Relaxed structures: R3m NiS(10-11) on F-43m BP(100)

3 cells of NiS(10-11) on 8 of BP(100), with [1-210] along [001]; the film is strained by +3.2% and −4.4% in the plane and +0.8% along its normal. The learned potential PET-MAD placed the film on the substrate, for up to three pairs of terminations. DFT then relaxed up to 6 Å on each side of the interface, with the rest of the substrate held and the rest of the film rigid, and the same atoms of each slab alone.

The interface (80 B, 36 Ni, 80 P and 36 S atoms), relaxed in r2SCAN+rVV10:
232
Lattice="-6.4021 -6.4021 0 3.201 -9.6031 0 0 0 48" pbc="T T F"
P -3.2 -11.212 6.944
P 0.001 -8.011 6.944
P -3.2 -4.809 6.944
P 0.001 -1.608 6.944
B -4.329 -11.204 8.414
B -2.072 -11.202 8.417
B -5.274 -8.001 8.417
B -1.128 -8.003 8.414
B 1.129 -8.001 8.417
B -4.329 -4.802 8.414
B -2.072 -4.8 8.417
B -1.128 -1.601 8.414
P -1.599 -12.805 9.392
P -4.8 -9.604 9.392
P -1.599 -9.603 9.393
P 1.602 -9.604 9.392
P -4.801 -6.402 9.393
P -1.599 -6.402 9.392
P 1.601 -6.402 9.393
P -1.599 -3.201 9.393
B -3.2 -15.962 10.547
B -3.2 -12.85 10.549
B 0.001 -12.76 10.547
B -3.2 -9.559 10.547
B 0.001 -9.649 10.549
B -3.2 -6.447 10.549
B 0.001 -6.358 10.547
B 0.001 -3.246 10.549
P -3.201 -14.406 11.699
P -3.2 -11.204 11.66
P 0 -11.205 11.699
P -3.201 -8.004 11.699
P 0.001 -8.003 11.66
P -3.2 -4.802 11.66
P 0 -4.803 11.699
P 0.001 -1.601 11.66
B -1.6 -11.204 12.811
B -4.802 -8.003 12.811
B -1.6 -8.003 12.811
B 1.601 -8.003 12.811
B -4.802 -4.802 12.811
B -1.601 -4.802 12.811
B 1.6 -4.802 12.811
B -1.601 -1.601 12.811
P -1.601 -12.804 13.942
P -4.802 -9.603 13.942
P -1.601 -9.603 13.942
P 1.601 -9.603 13.942
P -4.802 -6.402 13.942
P -1.601 -6.402 13.942
P 1.6 -6.402 13.942
P -1.6 -3.201 13.942
B -3.201 -12.804 15.074
B -3.201 -9.603 15.074
B 0 -9.603 15.074
B -3.201 -6.402 15.074
B 0 -6.402 15.074
B -3.201 -3.201 15.074
B 0 -3.201 15.074
B 0 0 15.074
P -3.201 -14.405 16.206
P -3.201 -11.204 16.206
P 0 -11.204 16.206
P -3.201 -8.003 16.206
P 0 -8.003 16.206
P -3.201 -4.802 16.206
P 0 -4.802 16.206
P 0 -1.601 16.206
B -1.6 -11.204 17.338
B -4.802 -8.003 17.338
B -1.6 -8.003 17.338
B 1.601 -8.003 17.338
B -4.802 -4.802 17.338
B -1.601 -4.802 17.338
B 1.601 -4.802 17.338
B -1.601 -1.601 17.338
P -1.601 -12.804 18.469
P -4.802 -9.603 18.469
P -1.601 -9.603 18.469
P 1.601 -9.603 18.469
P -4.802 -6.402 18.469
P -1.601 -6.402 18.469
P 1.6 -6.402 18.469
P -1.6 -3.201 18.469
B -3.201 -12.804 19.601
B -3.201 -9.603 19.601
B 0 -9.603 19.601
B -3.201 -6.402 19.601
B 0 -6.402 19.601
B -3.201 -3.201 19.601
B 0 -3.201 19.601
B 0 0 19.601
P -3.201 -14.405 20.733
P -3.201 -11.204 20.733
P 0 -11.204 20.733
P -3.201 -8.003 20.733
P 0 -8.003 20.733
P -3.201 -4.802 20.733
P 0 -4.802 20.733
P 0 -1.601 20.733
B -1.6 -11.204 21.865
B -4.802 -8.003 21.865
B -1.6 -8.003 21.865
B 1.601 -8.003 21.865
B -4.802 -4.802 21.865
B -1.601 -4.802 21.865
B 1.601 -4.802 21.865
B -1.601 -1.601 21.865
P -1.601 -12.804 22.996
P -4.802 -9.603 22.996
P -1.601 -9.603 22.996
P 1.601 -9.603 22.996
P -4.802 -6.402 22.996
P -1.601 -6.402 22.996
P 1.6 -6.402 22.996
P -1.6 -3.201 22.996
B -3.2 -12.794 24.128
B -0.009 -12.81 24.131
B -3.198 -9.602 24.126
B -0.003 -9.607 24.135
B -6.399 -6.401 24.127
B -3.207 -6.406 24.135
B 0.001 -6.401 24.128
B 0.005 -3.202 24.118
P -3.194 -14.394 25.25
P -3.203 -11.189 25.269
P -0.011 -11.216 25.268
P -3.209 -8.013 25.265
P -0.006 -8 25.264
P -3.212 -4.805 25.27
P 0.012 -4.794 25.253
P 0.003 -1.61 25.251
B -1.62 -14.408 26.421
B -4.796 -11.163 26.408
B -1.615 -11.207 26.418
B -4.808 -8.014 26.4
B -1.618 -8.011 26.402
B 1.617 -7.985 26.366
B -1.587 -4.802 26.359
B -1.599 -1.628 26.369
P 1.631 -9.612 27.445
P -4.839 -6.436 27.534
P -1.597 -6.383 27.491
P 1.62 -6.367 27.502
P -1.573 -3.234 27.518
P -1.613 -12.803 27.575
P -4.849 -9.568 27.601
P -1.614 -9.611 27.56
B 0.047 -9.59 28.577
B -3.213 -6.355 28.603
B 0.02 -6.407 28.599
B -3.175 -3.19 28.646
B -0.048 -0.113 28.65
B -3.23 -12.812 28.726
B -3.242 -9.574 28.731
B -0.052 -3.185 28.76
P 0.522 -11.165 29.633
S 0.26 -8.012 29.626
P -3.285 -14.56 29.763
P -3.023 -7.894 29.768
P -0.007 -4.854 29.834
S -3.264 -4.771 29.769
S -3.233 -11.162 29.851
Ni -0.516 -1.624 30.117
Ni -1.274 -7.575 31.004
Ni -1.703 -14.116 31.202
Ni 1.578 -5.35 31.285
Ni -1.693 -5.093 31.293
Ni -3.506 -7.039 31.69
Ni 0.722 -11.133 31.754
Ni 2.681 -9.145 31.767
S -5.502 -7.625 31.771
Ni -2.554 -10.609 31.992
S -1.075 -12.148 32.054
S -1.094 -3.138 32.101
S -3.608 -13.542 32.39
S -0.153 -6.225 32.361
S -2.235 -8.626 32.574
S -3.108 -5.485 33.231
S 1.182 -9.671 33.281
S -4.222 -10.791 33.355
Ni 0.548 -2.731 33.529
Ni -1.49 -13.489 33.72
Ni -0.435 -8.126 33.751
Ni -2.797 -7.488 34.443
Ni -1.104 -5.775 34.449
Ni -1.758 -2.087 34.382
Ni -3.894 -12.781 34.481
Ni -2.265 -11.064 34.502
Ni -0.107 -0.393 34.474
S -4.79 -8.037 35.136
S -0.504 -12.257 35.232
S -0.529 -3.792 35.192
S -2.685 -14.499 35.268
S -1.632 -9.156 35.333
S 0.577 -6.943 35.303
S -3.438 -11.541 36.284
S 1.897 -10.474 36.284
S -2.371 -6.206 36.284
Ni -5.084 -9.896 36.525
Ni 0.251 -8.829 36.525
Ni -4.017 -4.561 36.525
Ni -3.1 -13.572 37.443
Ni -1.412 -11.881 37.444
Ni -2.033 -8.236 37.443
Ni -5.68 -7.613 37.444
Ni -0.345 -6.546 37.444
Ni -0.966 -2.901 37.443
S -0.716 -9.948 38.142
S -3.967 -8.928 38.143
S 1.368 -7.861 38.143
S -4.984 -5.68 38.142
S 0.351 -4.613 38.142
S -2.901 -3.593 38.143
S -2.688 -12.294 39.308
S -1.621 -6.959 39.308
S -0.554 -1.624 39.308
Ni -4.353 -10.63 39.652
Ni 0.982 -9.563 39.652
Ni -3.286 -5.295 39.652
Ni -2.508 -14.374 40.111
Ni -0.608 -12.476 40.113
Ni -1.441 -9.039 40.111
Ni -4.876 -8.208 40.113
Ni 0.459 -7.141 40.113
Ni -0.374 -3.704 40.111
S -0.342 -10.597 41.115
S -3.317 -9.305 41.112
S 2.018 -8.238 41.112
S -4.611 -6.329 41.115
S 0.725 -5.262 41.115
S -2.251 -3.97 41.112

The strained slab of R3m NiS(10-11) alone (36 Ni and 36 S atoms), relaxed in r2SCAN+rVV10:
72
Lattice="-6.4021 -6.4021 0 3.201 -9.6031 0 0 0 24" pbc="T T F"
S -3.643 -11.371 6.45
S 1.693 -10.304 6.45
S -2.575 -6.035 6.45
Ni -4.831 -10.199 7.73
Ni 0.504 -9.133 7.73
Ni -3.764 -4.864 7.73
S -2.686 -14.363 8.12
S -0.649 -12.339 8.107
S -1.619 -9.028 8.12
S -4.916 -8.071 8.107
S 0.419 -7.004 8.107
S -0.552 -3.693 8.12
Ni -4.026 -12.634 8.201
Ni -2.369 -10.991 8.204
Ni -2.959 -7.299 8.201
Ni -1.302 -5.656 8.204
Ni -1.892 -1.964 8.201
Ni -0.235 -0.321 8.204
S -3.99 -11.009 9.706
S 1.345 -9.942 9.706
S -2.923 -5.673 9.706
Ni -1.438 -13.562 9.837
Ni -0.371 -8.228 9.837
Ni 0.696 -2.892 9.838
Ni -3.823 -12.854 10.885
Ni -2.147 -11.175 10.885
Ni -2.756 -7.519 10.885
Ni -1.08 -5.84 10.886
Ni -1.689 -2.184 10.885
Ni -0.013 -0.504 10.885
S -2.55 -14.558 11.466
S -0.441 -12.447 11.468
S -1.482 -9.223 11.466
S -4.709 -8.178 11.468
S 0.626 -7.112 11.468
S -0.415 -3.888 11.466
S -3.439 -11.56 12.658
S 1.896 -10.493 12.658
S -2.372 -6.225 12.658
Ni -5.085 -9.915 12.899
Ni 0.25 -8.848 12.899
Ni -4.018 -4.58 12.899
Ni -3.101 -13.591 13.816
Ni -1.413 -11.9 13.817
Ni -2.034 -8.255 13.816
Ni -5.681 -7.632 13.817
Ni -0.346 -6.565 13.817
Ni -0.967 -2.92 13.816
S -0.717 -9.967 14.516
S -3.968 -8.947 14.516
S 1.367 -7.88 14.516
S -4.985 -5.699 14.516
S 0.35 -4.632 14.516
S -2.901 -3.612 14.516
S -2.689 -12.313 15.681
S -1.622 -6.978 15.681
S -0.555 -1.643 15.681
Ni -4.354 -10.649 16.025
Ni 0.981 -9.582 16.025
Ni -3.287 -5.314 16.025
Ni -2.509 -14.393 16.485
Ni -0.609 -12.495 16.486
Ni -1.442 -9.058 16.485
Ni -4.877 -8.227 16.486
Ni 0.458 -7.16 16.486
Ni -0.375 -3.723 16.485
S -0.343 -10.616 17.488
S -3.318 -9.324 17.485
S 2.017 -8.257 17.485
S -4.611 -6.348 17.488
S 0.724 -5.281 17.488
S -2.251 -3.989 17.485

The interface (80 B, 36 Ni, 80 P and 36 S atoms), relaxed in r2SCAN+rVV10:
232
Lattice="-6.4021 -6.4021 0 3.201 -9.6031 0 0 0 48" pbc="T T F"
B -0.006 -12.808 7.4
B -3.207 -9.607 7.4
B 3.195 -9.607 7.4
B -0.006 -6.406 7.4
P -3.202 -14.264 7.675
P -3.199 -11.352 7.677
P -0.001 -11.063 7.675
P 0.002 -8.151 7.677
P -3.202 -7.862 7.675
P -3.199 -4.95 7.677
P -0.001 -4.661 7.675
P 0.002 -1.749 7.677
B -1.598 -11.202 8.873
B -4.799 -8.001 8.873
B -1.601 -8.004 8.87
B 1.603 -8.001 8.873
B -4.802 -4.803 8.87
B -1.598 -4.8 8.873
B 1.6 -4.803 8.87
B -1.601 -1.602 8.87
P -1.602 -12.804 10.015
P -4.803 -9.603 10.015
P -1.596 -9.603 10.016
P 1.599 -9.603 10.015
P -4.797 -6.402 10.016
P -1.602 -6.402 10.015
P 1.605 -6.402 10.016
P -1.596 -3.201 10.016
B -3.2 -12.803 11.141
B -3.201 -9.603 11.14
B 0.001 -9.602 11.141
B -3.2 -6.401 11.141
B 0 -6.402 11.14
B -3.201 -3.201 11.14
B 0.001 -3.2 11.141
B 0 0 11.14
P -3.201 -14.405 12.271
P -3.201 -11.204 12.271
P 0 -11.204 12.271
P -3.201 -8.003 12.271
P 0 -8.003 12.271
P -3.201 -4.802 12.271
P 0 -4.802 12.271
P 0 -1.601 12.271
B -1.6 -11.204 13.403
B -4.802 -8.003 13.403
B -1.6 -8.003 13.403
B 1.601 -8.003 13.403
B -4.802 -4.802 13.403
B -1.601 -4.802 13.403
B 1.6 -4.802 13.403
B -1.601 -1.601 13.403
P -1.601 -12.804 14.535
P -4.802 -9.603 14.535
P -1.601 -9.603 14.535
P 1.601 -9.603 14.535
P -4.802 -6.402 14.535
P -1.601 -6.402 14.535
P 1.6 -6.402 14.535
P -1.6 -3.201 14.535
B -3.201 -12.804 15.667
B -3.201 -9.603 15.667
B 0 -9.603 15.667
B -3.201 -6.402 15.667
B 0 -6.402 15.667
B -3.201 -3.201 15.667
B 0 -3.201 15.667
B 0 0 15.667
P -3.201 -14.405 16.799
P -3.201 -11.204 16.799
P 0 -11.204 16.799
P -3.201 -8.003 16.799
P 0 -8.003 16.799
P -3.201 -4.802 16.799
P 0 -4.802 16.799
P 0 -1.601 16.799
B -1.6 -11.204 17.93
B -4.802 -8.003 17.93
B -1.6 -8.003 17.93
B 1.601 -8.003 17.93
B -4.802 -4.802 17.93
B -1.601 -4.802 17.93
B 1.601 -4.802 17.93
B -1.601 -1.601 17.93
P -1.601 -12.804 19.062
P -4.802 -9.603 19.062
P -1.601 -9.603 19.062
P 1.601 -9.603 19.062
P -4.802 -6.402 19.062
P -1.601 -6.402 19.062
P 1.6 -6.402 19.062
P -1.6 -3.201 19.062
B -3.201 -12.804 20.194
B -3.201 -9.603 20.194
B 0 -9.603 20.194
B -3.201 -6.402 20.194
B 0 -6.402 20.194
B -3.201 -3.201 20.194
B 0 -3.201 20.194
B 0 0 20.194
P -3.201 -14.405 21.325
P -3.201 -11.204 21.325
P 0 -11.204 21.325
P -3.201 -8.003 21.325
P 0 -8.003 21.325
P -3.201 -4.802 21.325
P 0 -4.802 21.325
P 0 -1.601 21.325
B -1.6 -11.204 22.457
B -4.802 -8.003 22.457
B -1.6 -8.003 22.457
B 1.601 -8.003 22.457
B -4.802 -4.802 22.457
B -1.601 -4.802 22.457
B 1.601 -4.802 22.457
B -1.601 -1.601 22.457
P -1.602 -12.806 23.59
P -4.803 -9.614 23.593
P -1.599 -9.595 23.592
P 1.601 -9.591 23.577
P -4.798 -6.399 23.582
P -1.592 -6.398 23.6
P 1.599 -6.399 23.599
P -1.596 -3.214 23.583
B -3.203 -15.994 24.698
B -3.204 -12.794 24.727
B -3.201 -9.609 24.726
B 0.011 -9.577 24.714
B -3.2 -6.401 24.716
B -3.193 -3.212 24.707
B -0.005 -3.229 24.725
B 0.008 -6.384 24.757
P -3.195 -14.397 25.847
P 0.015 -11.194 25.793
P -3.215 -7.998 25.843
P -0.014 -1.605 25.788
P -3.188 -11.203 25.876
P 0.01 -7.985 25.892
P -3.19 -4.813 25.86
P 0.005 -4.799 25.938
B -1.538 -11.233 26.937
B -4.859 -8.002 26.92
B -1.595 -1.61 26.904
B -1.601 -14.387 26.98
B -1.634 -8.008 26.995
B 1.651 -7.955 27.034
B -4.754 -11.169 27.078
B -1.64 -4.826 27.064
P 1.562 -9.643 28.022
P -4.78 -6.418 28.018
P -1.478 -12.813 28.117
P -1.524 -9.652 28.053
P -1.668 -3.131 28.108
P -4.832 -9.48 28.175
P -1.69 -6.485 28.232
P 1.715 -6.356 28.238
B 0.029 -9.682 29.146
B -2.999 -12.402 29.199
B -3.367 -6.824 29.235
B -0.059 -3.171 29.165
S -3.192 -15.961 29.424
Ni 0.036 -6.613 29.591
Ni 0.042 -12.752 29.688
S -2.613 -10.689 29.895
Ni -3.77 -8.734 30.062
S -0.542 -4.667 30.146
S 0.358 -8.639 30.619
Ni 0.152 -1.769 30.726
Ni -0.546 -10.685 30.842
Ni -4.269 -6.522 30.999
Ni -2.223 -12.456 31.212
S -3.892 -4.458 31.351
S -1.927 -2.265 31.379
Ni 0.769 -5.31 31.643
Ni -0.841 -7.24 31.699
S -4.055 -13.12 31.943
S -5.09 -9.668 31.938
S -2.81 -7.833 31.87
S -5.879 -6.752 32.743
S -1.628 -10.974 32.874
Ni -2.365 -3.913 32.977
S -0.752 -5.717 33.104
Ni -3.257 -9.418 33.301
Ni 2.26 -8.351 33.353
Ni -5.63 -8.708 33.947
Ni -3.946 -7.028 33.914
Ni -1.403 -12.902 34.032
Ni 0.291 -11.246 33.993
Ni 1.398 -6.002 33.991
Ni -0.353 -7.624 34.176
S -1.212 -2.91 34.63
S 0.905 -9.333 34.703
S -3.365 -5.036 34.655
S -4.475 -10.416 34.834
S -3.303 -13.48 34.908
S -2.297 -8.164 34.876
S -0.928 -11.696 35.846
S -5.196 -7.428 35.846
S 0.139 -6.361 35.846
Ni -2.574 -10.051 36.087
Ni 2.761 -8.984 36.087
Ni -1.507 -4.716 36.087
Ni -4.858 -9.458 37.004
Ni 0.477 -8.391 37.004
Ni -3.17 -7.768 37.005
Ni 2.165 -6.701 37.005
Ni -3.791 -4.123 37.004
Ni -2.103 -2.433 37.005
S -2.525 -14.418 37.704
S -3.541 -11.169 37.704
S 1.794 -10.103 37.704
S -1.457 -9.083 37.704
S -2.474 -5.835 37.704
S -0.39 -3.748 37.704
S -0.178 -12.449 38.869
S -4.446 -8.181 38.869
S 0.889 -7.114 38.869
Ni -1.843 -10.785 39.213
Ni -6.111 -6.517 39.213
Ni -0.776 -5.45 39.213
Ni -3.433 -13.698 39.674
Ni -4.266 -10.261 39.673
Ni 1.069 -9.194 39.673
Ni -2.366 -8.363 39.674
Ni -3.199 -4.926 39.673
Ni -1.299 -3.027 39.674
S -3.168 -11.819 40.676
S -0.808 -9.46 40.673
S -2.1 -6.484 40.676
S -5.076 -5.192 40.673
S 0.26 -4.125 40.673
S -1.033 -1.149 40.676
